Relaxed structures from a DFT study of the aqueous cleavage of the B-O bond of [BF2(OH)-OH]⁻ by HF; 3 further explicit waters

They can include metastable forms and fragments. Learned potentials proposed many of the starting structures.

The reactants' complex (1 B, 3 F, 9 H and 5 O atoms, charge -1, singlet), relaxed in B3LYP-D4 in a continuum of water:
18
pbc="F F F"
O 1.21 0.506 0.404
B 0.412 -0.141 1.412
F 1.042 -1.362 1.769
F 0.268 0.669 2.576
O -0.984 -0.456 0.966
F -2.307 1.408 0.425
O -0.197 2.77 -0.47
O -0.925 -2.059 -1.191
O 1.543 -1.057 -1.781
H 0.792 1.34 0.092
H -0.995 -1.076 0.184
H -1.661 0.479 0.699
H -0.046 3.54 0.098
H -1.046 2.378 -0.151
H -0.01 -1.82 -1.486
H -0.88 -2.997 -0.953
H 1.497 -0.47 -0.979
H 2.288 -1.654 -1.615

The products' complex (1 B, 3 F, 9 H and 5 O atoms, charge -1, singlet), relaxed in B3LYP-D4 in a continuum of water:
18
pbc="F F F"
O 1.47 0.581 -0.46
B 1.908 -0.736 -0.813
F 3.03 -1.154 -0.043
F 2.254 -0.764 -2.186
O 0.744 0.679 2.234
F 0.874 -1.726 -0.608
O -0.776 1.432 -1.708
O -2.685 0.678 0.097
O -1.084 -1.176 1.363
H 0.059 -0.015 2.059
H 1.397 0.248 2.806
H -1.715 -0.562 0.914
H -0.841 0.94 -2.54
H 0.063 1.107 -1.283
H -3.448 0.316 -0.38
H -2.049 0.961 -0.61
H 1.282 0.658 0.503
H -0.481 -1.468 0.653

An intermediate (1 B, 3 F, 9 H and 5 O atoms, charge -1, singlet), relaxed in B3LYP-D4 in a continuum of water:
18
pbc="F F F"
O 0.115 0.342 1.877
B 1.418 0.603 1.799
F 2.307 -0.161 2.468
F 1.927 1.732 1.26
O 1.709 -0.588 -0.38
F -1.373 1.521 0.27
O -0.42 -2.45 -0.446
O 0.323 1.353 -1.705
O -2.603 -0.671 -0.446
H -0.489 0.882 1.254
H 1.29 0.101 -0.958
H -0.368 1.462 -0.993
H -1.191 -1.84 -0.433
H 0.362 -1.857 -0.423
H -0.158 1.02 -2.477
H 2.587 -0.747 -0.758
H -2.189 0.186 -0.153
H -3.247 -0.888 0.244
